Relaxed structures from a DFT study of F at the Σ9 (114)[1-10] symmetric tilt grain boundary in fcc Rh

They can include metastable forms and reference structures, such as a clean host or a free molecule. Learned potentials proposed many of the starting structures, and made any amorphous part.

A periodic cell (1 F and 216 Rh atoms), relaxed in r2SCAN with the first 32 atoms held:
217
Lattice="10.7498 0 0 5.3749 11.4019 0 0 0 24.5042" pbc="T T T"
Rh 3.359 2.843 0.064
Rh 6.047 2.843 0.064
Rh 8.734 2.843 0.064
Rh 11.422 2.843 0.064
Rh 6.047 10.683 0.658
Rh 8.734 10.683 0.658
Rh 11.422 10.683 0.658
Rh 14.109 10.683 0.658
Rh 3.359 6.33 1.08
Rh 6.047 6.33 1.08
Rh 8.734 6.33 1.08
Rh 11.422 6.33 1.08
Rh 2.016 1.375 1.727
Rh 4.703 1.375 1.727
Rh 7.39 1.375 1.727
Rh 10.078 1.375 1.727
Rh 3.359 7.076 22.777
Rh 6.047 7.076 22.777
Rh 8.734 7.076 22.777
Rh 11.422 7.076 22.777
Rh 2.016 0.629 23.424
Rh 4.703 0.629 23.424
Rh 7.39 0.629 23.424
Rh 10.078 0.629 23.424
Rh 4.703 4.982 23.847
Rh 7.39 4.982 23.847
Rh 10.078 4.982 23.847
Rh 12.766 4.982 23.847
Rh 4.703 8.544 24.44
Rh 7.39 8.544 24.44
Rh 10.078 8.544 24.44
Rh 12.766 8.544 24.44
Rh 2.014 4.129 2.213
Rh 4.702 4.127 2.216
Rh 7.389 4.128 2.215
Rh 10.077 4.129 2.213
Rh 6.046 8.628 2.236
Rh 8.734 8.626 2.237
Rh 11.42 8.622 2.237
Rh 14.107 8.626 2.237
Rh 11.422 11.05 3.17
Rh 6.047 11.067 3.191
Rh 8.738 11.062 3.185
Rh 14.106 11.061 3.184
Rh 4.703 6.632 3.369
Rh 7.391 6.632 3.369
Rh 10.079 6.631 3.371
Rh 12.764 6.631 3.372
Rh 3.36 2.27 3.824
Rh 6.047 2.266 3.826
Rh 8.733 2.27 3.824
Rh 11.422 2.274 3.823
Rh 4.701 9.178 4.435
Rh 7.392 9.177 4.435
Rh 10.077 9.174 4.442
Rh 12.766 9.173 4.442
Rh 3.358 4.733 4.63
Rh 6.047 4.734 4.63
Rh 8.734 4.733 4.63
Rh 11.421 4.735 4.633
Rh 2.021 0.375 5.304
Rh 4.713 0.374 5.297
Rh 7.381 0.373 5.296
Rh 10.074 0.375 5.304
Rh 8.73 7.241 5.621
Rh 11.422 7.238 5.63
Rh 14.114 7.241 5.621
Rh 6.047 7.258 5.612
Rh 2.013 2.857 6.085
Rh 4.709 2.856 6.082
Rh 7.385 2.856 6.082
Rh 10.08 2.858 6.085
Rh 6.047 9.879 6.628
Rh 8.737 9.876 6.625
Rh 11.422 9.874 6.629
Rh 14.106 9.876 6.625
Rh 4.712 5.34 6.889
Rh 7.382 5.34 6.889
Rh 10.073 5.341 6.898
Rh 12.77 5.341 6.898
Rh 3.393 0.97 7.528
Rh 8.703 0.969 7.527
Rh 0.672 0.964 7.555
Rh 6.048 0.964 7.575
Rh 4.704 7.937 7.816
Rh 7.39 7.937 7.816
Rh 10.077 7.941 7.82
Rh 12.767 7.941 7.82
Rh 3.395 3.481 8.315
Rh 8.699 3.482 8.315
Rh 11.422 3.459 8.335
Rh 6.048 3.435 8.362
Rh 7.383 10.486 8.901
Rh 10.076 10.478 8.892
Rh 12.768 10.479 8.892
Rh 15.46 10.486 8.901
Rh 3.366 6.041 9.04
Rh 6.047 6.014 9.033
Rh 8.727 6.042 9.04
Rh 11.422 6.032 9.045
Rh 2.234 1.669 9.703
Rh 9.86 1.669 9.7
Rh 4.757 1.576 10.026
Rh 7.337 1.574 10.038
Rh 6.048 8.425 10.019
Rh 8.73 8.487 10.04
Rh 11.423 8.467 10.033
Rh 14.115 8.486 10.04
Rh 2.017 4.272 10.473
Rh 4.698 4.289 10.501
Rh 7.396 4.29 10.501
Rh 10.077 4.272 10.473
F 0.67 1.301 10.976
Rh 8.711 10.815 11.177
Rh 11.421 10.756 11.195
Rh 14.133 10.813 11.179
Rh 6.048 10.507 11.41
Rh 6.046 6.348 11.566
Rh 3.348 6.374 11.573
Rh 8.744 6.374 11.573
Rh 11.421 6.377 11.586
Rh 3.332 2.865 12.209
Rh 6.046 2.87 12.205
Rh 8.76 2.865 12.209
Rh 10.076 8.52 12.337
Rh 12.766 8.519 12.338
Rh 11.421 3.095 12.367
Rh 4.7 8.452 12.386
Rh 7.392 8.452 12.385
Rh 4.705 0.729 12.916
Rh 7.387 0.729 12.916
Rh 2.028 0.711 13.031
Rh 10.064 0.71 13.03
Rh 4.701 5.098 13.364
Rh 7.392 5.097 13.364
Rh 10.068 5.137 13.407
Rh 12.775 5.137 13.408
Rh 6.046 9.988 14.033
Rh 8.736 10.016 13.988
Rh 11.421 10.025 13.98
Rh 14.106 10.016 13.988
Rh 4.704 2.789 14.507
Rh 7.39 2.789 14.507
Rh 8.73 7.291 14.514
Rh 11.422 7.292 14.528
Rh 14.114 7.292 14.514
Rh 2.034 2.793 14.552
Rh 10.06 2.792 14.552
Rh 6.048 7.263 14.555
Rh 2.018 0.334 15.506
Rh 4.704 0.341 15.458
Rh 7.389 0.342 15.459
Rh 10.076 0.335 15.505
Rh 3.368 4.789 15.665
Rh 6.047 4.78 15.655
Rh 8.726 4.789 15.665
Rh 11.422 4.786 15.673
Rh 4.699 9.142 16.135
Rh 7.396 9.143 16.135
Rh 10.079 9.14 16.112
Rh 12.765 9.14 16.113
Rh 3.372 2.236 16.727
Rh 6.047 2.234 16.71
Rh 8.722 2.235 16.727
Rh 11.422 2.239 16.734
Rh 4.702 6.681 16.934
Rh 7.389 6.681 16.934
Rh 10.076 6.683 16.934
Rh 12.765 6.683 16.934
Rh 6.046 11.026 17.611
Rh 8.742 11.025 17.608
Rh 11.421 11.024 17.593
Rh 14.099 11.025 17.607
Rh 2.019 4.179 17.904
Rh 4.707 4.176 17.904
Rh 7.387 4.176 17.904
Rh 10.075 4.179 17.904
Rh 6.047 8.557 18.404
Rh 8.737 8.554 18.4
Rh 11.421 8.553 18.395
Rh 14.106 8.555 18.4
Rh 2.018 1.523 18.9
Rh 4.708 1.522 18.898
Rh 7.385 1.522 18.898
Rh 10.074 1.523 18.9
Rh 3.361 6.082 19.196
Rh 6.047 6.082 19.195
Rh 8.733 6.082 19.196
Rh 11.421 6.08 19.198
Rh 7.393 10.427 19.876
Rh 10.081 10.425 19.873
Rh 12.763 10.425 19.873
Rh 15.451 10.427 19.877
Rh 3.361 3.463 20.076
Rh 6.046 3.463 20.079
Rh 8.732 3.463 20.076
Rh 11.421 3.462 20.075
Rh 4.701 7.97 20.672
Rh 7.39 7.97 20.672
Rh 10.078 7.968 20.672
Rh 12.763 7.968 20.672
Rh 0.671 0.922 21.142
Rh 3.361 0.92 21.142
Rh 6.046 0.92 21.143
Rh 8.732 0.92 21.142
Rh 4.702 5.36 21.317
Rh 7.39 5.36 21.317
Rh 10.078 5.358 21.317
Rh 12.764 5.359 21.317
Rh 2.015 2.923 22.272
Rh 4.703 2.923 22.274
Rh 7.39 2.923 22.273
Rh 10.077 2.922 22.272
Rh 6.045 9.824 22.289
Rh 8.734 9.823 22.293
Rh 11.42 9.823 22.293
Rh 14.107 9.822 22.292

A periodic cell (1 F and 215 Rh atoms), relaxed in r2SCAN with the first 32 atoms held:
216
Lattice="10.7498 0 0 5.3749 11.4019 0 0 0 24.5042" pbc="T T T"
Rh 3.359 2.843 0.064
Rh 6.047 2.843 0.064
Rh 8.734 2.843 0.064
Rh 11.422 2.843 0.064
Rh 6.047 10.683 0.658
Rh 8.734 10.683 0.658
Rh 11.422 10.683 0.658
Rh 14.109 10.683 0.658
Rh 3.359 6.33 1.08
Rh 6.047 6.33 1.08
Rh 8.734 6.33 1.08
Rh 11.422 6.33 1.08
Rh 2.016 1.375 1.727
Rh 4.703 1.375 1.727
Rh 7.39 1.375 1.727
Rh 10.078 1.375 1.727
Rh 3.359 7.076 22.777
Rh 6.047 7.076 22.777
Rh 8.734 7.076 22.777
Rh 11.422 7.076 22.777
Rh 2.016 0.629 23.424
Rh 4.703 0.629 23.424
Rh 7.39 0.629 23.424
Rh 10.078 0.629 23.424
Rh 4.703 4.982 23.847
Rh 7.39 4.982 23.847
Rh 10.078 4.982 23.847
Rh 12.766 4.982 23.847
Rh 4.703 8.544 24.44
Rh 7.39 8.544 24.44
Rh 10.078 8.544 24.44
Rh 12.766 8.544 24.44
Rh 2.015 4.116 2.229
Rh 4.703 4.116 2.23
Rh 7.389 4.117 2.231
Rh 10.077 4.118 2.228
Rh 6.046 8.618 2.239
Rh 8.734 8.618 2.238
Rh 11.42 8.618 2.24
Rh 14.108 8.618 2.238
Rh 6.047 11.054 3.197
Rh 8.737 11.053 3.196
Rh 11.422 11.051 3.193
Rh 14.107 11.053 3.196
Rh 4.704 6.612 3.377
Rh 7.389 6.612 3.377
Rh 10.077 6.613 3.377
Rh 12.766 6.613 3.377
Rh 3.358 2.253 3.849
Rh 8.735 2.253 3.848
Rh 11.421 2.257 3.844
Rh 6.047 2.252 3.851
Rh 4.701 9.151 4.44
Rh 7.392 9.151 4.44
Rh 10.08 9.153 4.444
Rh 12.763 9.154 4.444
Rh 3.357 4.713 4.653
Rh 6.046 4.713 4.66
Rh 8.735 4.713 4.653
Rh 11.421 4.713 4.65
Rh 2.016 0.357 5.326
Rh 4.702 0.36 5.331
Rh 7.392 0.36 5.331
Rh 10.078 0.357 5.326
Rh 6.047 7.214 5.636
Rh 8.734 7.21 5.633
Rh 11.422 7.21 5.632
Rh 14.109 7.21 5.633
Rh 2.014 2.833 6.127
Rh 4.702 2.835 6.126
Rh 7.391 2.835 6.126
Rh 10.08 2.833 6.127
Rh 6.047 9.849 6.616
Rh 8.74 9.847 6.626
Rh 14.103 9.846 6.626
Rh 11.421 9.857 6.635
Rh 4.697 5.306 6.932
Rh 7.396 5.306 6.932
Rh 10.082 5.302 6.929
Rh 12.761 5.302 6.929
Rh 0.673 0.948 7.585
Rh 3.366 0.947 7.591
Rh 8.728 0.947 7.591
Rh 6.048 0.959 7.604
Rh 4.697 7.909 7.824
Rh 7.396 7.909 7.824
Rh 10.079 7.909 7.822
Rh 12.764 7.909 7.822
Rh 3.362 3.401 8.407
Rh 6.047 3.422 8.402
Rh 8.732 3.401 8.407
Rh 11.422 3.41 8.431
Rh 7.391 10.44 8.868
Rh 15.452 10.44 8.868
Rh 10.081 10.462 8.887
Rh 12.762 10.461 8.887
Rh 3.332 5.99 9.084
Rh 6.046 6.024 9.057
Rh 8.761 5.99 9.083
Rh 11.421 6.013 9.066
Rh 2.039 1.494 9.912
Rh 10.057 1.493 9.911
Rh 4.702 1.565 10.045
Rh 7.394 1.565 10.044
Rh 6.047 8.469 10.024
Rh 8.735 8.463 10.026
Rh 11.422 8.459 10.024
Rh 14.11 8.462 10.026
Rh 4.713 4.312 10.52
Rh 7.382 4.311 10.52
Rh 2.045 4.274 10.574
Rh 10.048 4.275 10.573
Rh 6.047 10.795 11.177
Rh 8.723 10.776 11.177
Rh 11.422 10.754 11.187
Rh 14.121 10.775 11.178
Rh 3.364 6.41 11.604
Rh 6.047 6.411 11.595
Rh 8.729 6.41 11.604
Rh 11.422 6.387 11.592
F 11.422 3.051 11.735
Rh 3.431 2.88 12.228
Rh 6.046 2.878 12.209
Rh 8.661 2.88 12.228
Rh 4.702 8.548 12.327
Rh 7.391 8.548 12.327
Rh 10.079 8.542 12.331
Rh 12.763 8.543 12.331
Rh 4.702 0.73 12.903
Rh 7.391 0.731 12.903
Rh 1.994 0.803 12.873
Rh 10.099 0.803 12.871
Rh 4.702 5.104 13.361
Rh 7.393 5.104 13.361
Rh 10.075 5.17 13.398
Rh 12.77 5.17 13.398
Rh 6.047 10.068 13.946
Rh 11.421 10.043 13.972
Rh 8.722 10.068 13.96
Rh 14.121 10.068 13.96
Rh 2 2.829 14.457
Rh 4.7 2.801 14.508
Rh 7.394 2.801 14.508
Rh 10.095 2.829 14.458
Rh 6.048 7.298 14.489
Rh 8.727 7.331 14.518
Rh 11.423 7.311 14.513
Rh 14.119 7.331 14.517
Rh 2.009 0.38 15.419
Rh 4.7 0.36 15.445
Rh 7.393 0.36 15.445
Rh 10.085 0.381 15.419
Rh 3.362 4.803 15.646
Rh 6.047 4.799 15.646
Rh 8.732 4.803 15.646
Rh 11.422 4.793 15.636
Rh 4.707 9.165 16.082
Rh 7.389 9.165 16.082
Rh 10.074 9.162 16.088
Rh 12.771 9.162 16.088
Rh 3.354 2.256 16.692
Rh 6.047 2.253 16.698
Rh 8.739 2.257 16.692
Rh 11.422 2.267 16.685
Rh 4.705 6.703 16.914
Rh 7.387 6.703 16.914
Rh 10.076 6.701 16.915
Rh 12.766 6.701 16.915
Rh 8.727 11.046 17.57
Rh 11.421 11.04 17.573
Rh 14.116 11.046 17.569
Rh 6.046 11.05 17.562
Rh 2.018 4.194 17.891
Rh 4.705 4.194 17.889
Rh 7.39 4.194 17.889
Rh 10.077 4.193 17.89
Rh 6.047 8.575 18.374
Rh 8.733 8.573 18.376
Rh 11.422 8.571 18.378
Rh 14.11 8.573 18.375
Rh 2.012 1.54 18.876
Rh 4.694 1.542 18.867
Rh 7.399 1.541 18.867
Rh 10.081 1.54 18.876
Rh 3.36 6.098 19.182
Rh 6.047 6.098 19.185
Rh 8.734 6.098 19.182
Rh 11.422 6.096 19.182
Rh 7.39 10.44 19.846
Rh 10.078 10.441 19.846
Rh 12.767 10.441 19.846
Rh 15.455 10.44 19.846
Rh 3.359 3.474 20.066
Rh 6.047 3.469 20.067
Rh 8.734 3.474 20.066
Rh 11.421 3.473 20.066
Rh 4.703 7.982 20.663
Rh 7.389 7.982 20.662
Rh 10.076 7.981 20.66
Rh 12.765 7.982 20.661
Rh 0.671 0.927 21.132
Rh 3.359 0.929 21.128
Rh 6.047 0.929 21.124
Rh 8.733 0.929 21.128
Rh 4.703 5.368 21.309
Rh 7.39 5.368 21.309
Rh 10.077 5.369 21.308
Rh 12.765 5.369 21.308
Rh 2.015 2.928 22.267
Rh 4.703 2.927 22.266
Rh 7.39 2.927 22.266
Rh 10.078 2.928 22.267
Rh 6.046 9.828 22.282
Rh 8.732 9.829 22.277
Rh 11.42 9.832 22.274
Rh 14.109 9.83 22.276

A periodic cell (1 F and 215 Rh atoms), relaxed in r2SCAN with the first 32 atoms held:
216
Lattice="10.7498 0 0 5.3749 11.4019 0 0 0 24.5042" pbc="T T T"
Rh 3.359 2.843 0.064
Rh 6.047 2.843 0.064
Rh 8.734 2.843 0.064
Rh 11.422 2.843 0.064
Rh 6.047 10.683 0.658
Rh 8.734 10.683 0.658
Rh 11.422 10.683 0.658
Rh 14.109 10.683 0.658
Rh 3.359 6.33 1.08
Rh 6.047 6.33 1.08
Rh 8.734 6.33 1.08
Rh 11.422 6.33 1.08
Rh 2.016 1.375 1.727
Rh 4.703 1.375 1.727
Rh 7.39 1.375 1.727
Rh 10.078 1.375 1.727
Rh 3.359 7.076 22.777
Rh 6.047 7.076 22.777
Rh 8.734 7.076 22.777
Rh 11.422 7.076 22.777
Rh 2.016 0.629 23.424
Rh 4.703 0.629 23.424
Rh 7.39 0.629 23.424
Rh 10.078 0.629 23.424
Rh 4.703 4.982 23.847
Rh 7.39 4.982 23.847
Rh 10.078 4.982 23.847
Rh 12.766 4.982 23.847
Rh 4.703 8.544 24.44
Rh 7.39 8.544 24.44
Rh 10.078 8.544 24.44
Rh 12.766 8.544 24.44
Rh 2.014 4.123 2.223
Rh 4.701 4.121 2.224
Rh 7.39 4.123 2.22
Rh 10.078 4.123 2.221
Rh 6.044 8.624 2.239
Rh 8.733 8.624 2.24
Rh 11.421 8.625 2.24
Rh 14.105 8.626 2.241
Rh 6.045 11.06 3.195
Rh 8.735 11.058 3.196
Rh 11.416 11.062 3.2
Rh 14.105 11.064 3.2
Rh 4.701 6.622 3.372
Rh 7.388 6.623 3.372
Rh 10.078 6.623 3.372
Rh 12.764 6.623 3.374
Rh 3.357 2.263 3.841
Rh 6.045 2.266 3.838
Rh 8.731 2.269 3.833
Rh 11.422 2.266 3.839
Rh 4.702 9.165 4.441
Rh 7.389 9.163 4.445
Rh 10.072 9.163 4.448
Rh 12.763 9.168 4.449
Rh 3.356 4.724 4.647
Rh 6.044 4.723 4.643
Rh 8.73 4.724 4.641
Rh 11.42 4.725 4.645
Rh 2.013 0.371 5.324
Rh 4.706 0.372 5.325
Rh 7.386 0.373 5.327
Rh 10.067 0.373 5.318
Rh 6.04 7.22 5.624
Rh 8.736 7.217 5.625
Rh 11.421 7.228 5.628
Rh 14.106 7.227 5.626
Rh 2.015 2.841 6.133
Rh 4.699 2.847 6.115
Rh 7.38 2.847 6.117
Rh 10.068 2.852 6.106
Rh 6.047 9.871 6.627
Rh 8.731 9.876 6.633
Rh 11.417 9.876 6.637
Rh 14.109 9.874 6.634
Rh 4.7 5.321 6.915
Rh 7.387 5.321 6.918
Rh 10.073 5.327 6.912
Rh 12.763 5.319 6.922
Rh 0.662 0.97 7.552
Rh 3.348 0.974 7.594
Rh 6.033 0.971 7.602
Rh 8.723 0.972 7.584
Rh 4.703 7.932 7.812
Rh 7.39 7.927 7.813
Rh 10.076 7.939 7.814
Rh 12.766 7.933 7.812
Rh 3.344 3.423 8.394
Rh 6.029 3.422 8.397
Rh 8.719 3.44 8.378
Rh 11.414 3.456 8.361
Rh 7.394 10.465 8.879
Rh 10.056 10.502 8.903
Rh 12.765 10.482 8.885
Rh 15.473 10.485 8.895
Rh 6.041 6.017 9.043
Rh 8.735 6.028 9.047
Rh 3.355 6.034 9.053
Rh 11.423 6.041 9.053
Rh 10 1.617 9.936
Rh 7.39 1.584 10.015
Rh 6.052 8.443 10.012
Rh 8.738 8.461 10.022
Rh 11.424 8.482 10.018
Rh 14.112 8.482 10.016
Rh 4.637 1.579 10.06
F 1.342 1.346 10.361
Rh 4.684 4.291 10.504
Rh 7.393 4.309 10.512
Rh 10.097 4.3 10.502
Rh 12.765 4.296 10.519
Rh 8.749 10.712 11.224
Rh 11.426 10.771 11.182
Rh 14.113 10.777 11.177
Rh 6.068 10.648 11.269
Rh 3.368 6.41 11.586
Rh 6.05 6.385 11.576
Rh 8.741 6.39 11.58
Rh 11.431 6.406 11.586
Rh 3.365 2.897 12.229
Rh 6.045 2.875 12.199
Rh 8.74 2.873 12.201
Rh 11.429 2.922 12.256
Rh 4.715 8.536 12.327
Rh 7.398 8.503 12.348
Rh 10.09 8.524 12.333
Rh 12.772 8.547 12.322
Rh 2.025 0.734 12.928
Rh 4.699 0.741 12.895
Rh 7.398 0.734 12.904
Rh 10.101 0.738 12.899
Rh 7.395 5.082 13.343
Rh 4.711 5.101 13.354
Rh 10.087 5.095 13.351
Rh 12.777 5.103 13.358
Rh 6.054 10.018 13.989
Rh 8.74 10.026 13.974
Rh 11.426 10.04 13.966
Rh 14.116 10.039 13.968
Rh 2.027 2.795 14.514
Rh 4.713 2.791 14.506
Rh 7.395 2.788 14.498
Rh 10.079 2.79 14.51
Rh 6.053 7.276 14.503
Rh 8.741 7.28 14.486
Rh 11.428 7.296 14.494
Rh 14.116 7.293 14.481
Rh 4.708 0.348 15.445
Rh 7.395 0.346 15.445
Rh 10.083 0.346 15.447
Rh 2.021 0.344 15.45
Rh 3.365 4.793 15.644
Rh 6.054 4.788 15.641
Rh 8.739 4.789 15.639
Rh 11.428 4.791 15.642
Rh 4.705 9.144 16.099
Rh 7.398 9.143 16.103
Rh 10.085 9.144 16.095
Rh 12.771 9.144 16.094
Rh 3.365 2.24 16.704
Rh 6.051 2.24 16.699
Rh 8.738 2.24 16.699
Rh 11.424 2.239 16.707
Rh 4.707 6.686 16.913
Rh 7.395 6.684 16.913
Rh 10.082 6.686 16.912
Rh 12.769 6.686 16.913
Rh 6.051 11.031 17.578
Rh 8.739 11.03 17.579
Rh 11.426 11.028 17.578
Rh 14.112 11.029 17.579
Rh 2.019 4.182 17.887
Rh 4.708 4.182 17.888
Rh 7.395 4.18 17.887
Rh 10.081 4.182 17.886
Rh 6.05 8.559 18.382
Rh 8.739 8.559 18.382
Rh 11.425 8.557 18.381
Rh 14.112 8.558 18.381
Rh 2.019 1.526 18.884
Rh 4.708 1.525 18.884
Rh 7.392 1.525 18.882
Rh 10.079 1.525 18.883
Rh 3.363 6.085 19.183
Rh 6.05 6.085 19.182
Rh 8.737 6.085 19.182
Rh 11.424 6.084 19.184
Rh 7.394 10.43 19.853
Rh 10.082 10.429 19.856
Rh 12.769 10.429 19.854
Rh 15.456 10.43 19.856
Rh 3.362 3.466 20.065
Rh 6.049 3.465 20.066
Rh 8.736 3.466 20.065
Rh 11.424 3.466 20.065
Rh 4.704 7.972 20.662
Rh 7.391 7.973 20.662
Rh 10.079 7.971 20.662
Rh 12.766 7.971 20.662
Rh 0.674 0.922 21.133
Rh 3.361 0.921 21.133
Rh 6.049 0.921 21.134
Rh 8.736 0.921 21.134
Rh 4.705 5.362 21.31
Rh 7.392 5.363 21.31
Rh 10.08 5.362 21.31
Rh 12.767 5.362 21.31
Rh 2.017 2.924 22.267
Rh 4.704 2.924 22.267
Rh 7.392 2.924 22.267
Rh 10.079 2.924 22.267
Rh 6.047 9.823 22.281
Rh 8.735 9.823 22.283
Rh 11.422 9.824 22.282
Rh 14.109 9.823 22.282

A slab (1 F and 216 Rh atoms, net moment 3.8 μB), relaxed in r2SCAN with the first 32 atoms held:
217
Lattice="10.7498 0 0 5.3749 11.4019 0 0 0 37.09" pbc="T T F"
Rh 3.36 7.096 17.914
Rh 6.048 7.096 17.914
Rh 8.735 7.096 17.914
Rh 11.423 7.096 17.914
Rh 2.017 0.627 18.522
Rh 4.704 0.627 18.522
Rh 7.391 0.627 18.522
Rh 10.079 0.627 18.522
Rh 4.704 5.004 19.015
Rh 7.391 5.004 19.015
Rh 10.079 5.004 19.015
Rh 12.767 5.004 19.015
Rh 4.704 8.548 19.587
Rh 7.391 8.548 19.587
Rh 10.079 8.548 19.587
Rh 12.767 8.548 19.587
Rh 3.36 2.859 19.709
Rh 6.048 2.859 19.709
Rh 8.735 2.859 19.709
Rh 11.423 2.859 19.709
Rh 6.048 10.693 20.263
Rh 8.735 10.693 20.263
Rh 11.423 10.693 20.263
Rh 14.11 10.693 20.263
Rh 3.36 6.315 20.772
Rh 6.048 6.315 20.772
Rh 8.735 6.315 20.772
Rh 11.423 6.315 20.772
Rh 2.017 1.376 21.355
Rh 4.704 1.376 21.355
Rh 7.391 1.376 21.355
Rh 10.079 1.376 21.355
F 12.767 6.055 4.886
Rh 6.067 5.946 6.495
Rh 8.718 5.947 6.495
Rh 3.392 5.951 6.452
Rh 11.393 5.952 6.452
Rh 3.366 3.24 7.387
Rh 6.052 3.23 7.384
Rh 8.731 3.23 7.383
Rh 11.417 3.24 7.387
Rh 4.703 7.875 7.697
Rh 7.391 7.889 7.704
Rh 10.08 7.876 7.697
Rh 12.766 7.913 7.712
Rh 2.016 0.875 7.96
Rh 4.703 0.886 7.958
Rh 7.391 0.886 7.956
Rh 10.079 0.887 7.957
Rh 4.686 5.329 8.55
Rh 10.099 5.329 8.55
Rh 7.392 5.325 8.586
Rh 12.767 5.325 8.58
Rh 6.05 9.915 8.888
Rh 8.735 9.915 8.888
Rh 11.42 9.924 8.885
Rh 14.114 9.923 8.885
Rh 2.017 2.851 9.57
Rh 4.708 2.86 9.573
Rh 7.392 2.858 9.577
Rh 10.077 2.86 9.573
Rh 6.046 7.31 9.899
Rh 8.739 7.31 9.899
Rh 11.426 7.318 9.894
Rh 14.109 7.318 9.894
Rh 2.017 0.312 10.418
Rh 4.705 0.309 10.416
Rh 7.392 0.309 10.415
Rh 10.08 0.309 10.416
Rh 3.365 4.78 10.8
Rh 6.056 4.772 10.825
Rh 8.728 4.773 10.825
Rh 11.42 4.78 10.8
Rh 4.705 9.21 11.216
Rh 7.393 9.209 11.214
Rh 10.08 9.21 11.216
Rh 12.767 9.211 11.218
Rh 3.361 2.225 11.751
Rh 6.048 2.221 11.752
Rh 8.737 2.221 11.752
Rh 11.423 2.225 11.751
Rh 4.704 6.689 12.119
Rh 7.392 6.692 12.118
Rh 10.08 6.689 12.119
Rh 12.767 6.691 12.118
Rh 6.048 11.08 12.632
Rh 8.736 11.08 12.632
Rh 11.423 11.08 12.632
Rh 14.11 11.08 12.632
Rh 4.699 4.15 13.038
Rh 7.392 4.147 13.044
Rh 10.085 4.149 13.038
Rh 2.017 4.15 13.033
Rh 6.048 8.591 13.502
Rh 8.736 8.591 13.502
Rh 11.423 8.592 13.503
Rh 14.111 8.592 13.503
Rh 2.017 1.557 13.973
Rh 4.704 1.558 13.974
Rh 7.392 1.555 13.977
Rh 10.08 1.558 13.974
Rh 3.359 6.081 14.351
Rh 6.047 6.08 14.352
Rh 8.736 6.08 14.352
Rh 11.423 6.081 14.351
Rh 7.393 10.46 14.944
Rh 10.08 10.46 14.943
Rh 12.767 10.459 14.945
Rh 15.455 10.46 14.943
Rh 3.36 3.477 15.215
Rh 6.05 3.476 15.216
Rh 8.734 3.476 15.216
Rh 11.423 3.476 15.215
Rh 4.704 7.989 15.782
Rh 7.392 7.989 15.782
Rh 10.079 7.989 15.782
Rh 12.766 7.988 15.782
Rh 0.673 0.944 16.233
Rh 3.361 0.944 16.233
Rh 6.048 0.943 16.234
Rh 8.736 0.943 16.234
Rh 4.704 5.368 16.478
Rh 7.391 5.369 16.478
Rh 10.079 5.368 16.478
Rh 12.766 5.368 16.479
Rh 2.017 2.935 17.414
Rh 4.704 2.934 17.416
Rh 7.392 2.935 17.414
Rh 10.08 2.934 17.416
Rh 6.047 9.837 17.381
Rh 8.735 9.837 17.381
Rh 11.422 9.837 17.382
Rh 14.11 9.837 17.383
Rh 2.016 4.138 21.916
Rh 4.703 4.139 21.919
Rh 7.391 4.138 21.915
Rh 10.078 4.139 21.919
Rh 6.048 8.629 21.876
Rh 8.735 8.629 21.876
Rh 11.423 8.629 21.876
Rh 14.11 8.629 21.876
Rh 6.047 11.061 22.809
Rh 8.735 11.061 22.809
Rh 11.422 11.061 22.809
Rh 14.109 11.061 22.809
Rh 4.704 6.648 23.067
Rh 7.391 6.648 23.067
Rh 10.079 6.648 23.067
Rh 12.766 6.647 23.067
Rh 3.36 2.279 23.474
Rh 6.048 2.279 23.474
Rh 8.735 2.279 23.474
Rh 11.422 2.279 23.474
Rh 4.704 9.169 24.077
Rh 7.391 9.17 24.077
Rh 10.079 9.169 24.077
Rh 12.766 9.169 24.077
Rh 3.361 4.753 24.351
Rh 6.048 4.753 24.35
Rh 8.735 4.753 24.35
Rh 11.423 4.753 24.351
Rh 2.016 0.363 24.935
Rh 4.704 0.363 24.935
Rh 7.391 0.363 24.935
Rh 10.079 0.363 24.935
Rh 6.048 7.27 25.341
Rh 8.735 7.27 25.341
Rh 11.422 7.27 25.341
Rh 14.11 7.27 25.341
Rh 2.016 2.875 25.753
Rh 4.704 2.875 25.753
Rh 7.391 2.875 25.753
Rh 10.079 2.875 25.753
Rh 6.047 9.843 26.273
Rh 8.735 9.843 26.273
Rh 11.422 9.843 26.273
Rh 14.11 9.843 26.273
Rh 4.704 5.375 26.631
Rh 7.391 5.375 26.63
Rh 10.078 5.375 26.631
Rh 12.766 5.375 26.63
Rh 0.673 0.959 27.149
Rh 3.36 0.959 27.149
Rh 6.048 0.959 27.149
Rh 8.735 0.959 27.149
Rh 4.703 7.888 27.569
Rh 7.39 7.888 27.569
Rh 10.078 7.888 27.569
Rh 12.765 7.888 27.569
Rh 3.36 3.464 27.985
Rh 6.047 3.464 27.985
Rh 8.735 3.464 27.985
Rh 11.422 3.464 27.985
Rh 7.392 10.46 28.475
Rh 10.079 10.46 28.475
Rh 12.767 10.46 28.475
Rh 15.454 10.46 28.475
Rh 3.36 6.038 28.926
Rh 6.048 6.038 28.926
Rh 8.735 6.038 28.926
Rh 11.423 6.038 28.926
Rh 2.017 1.624 29.428
Rh 4.705 1.624 29.428
Rh 7.392 1.624 29.428
Rh 10.079 1.624 29.428
Rh 6.048 8.568 29.726
Rh 8.736 8.568 29.726
Rh 11.423 8.568 29.726
Rh 14.11 8.568 29.726
Rh 2.017 4.142 30.103
Rh 4.704 4.142 30.103
Rh 7.391 4.142 30.103
Rh 10.079 4.142 30.103
Rh 6.048 11.108 30.59
Rh 8.735 11.108 30.59
Rh 11.423 11.108 30.59
Rh 14.11 11.108 30.59
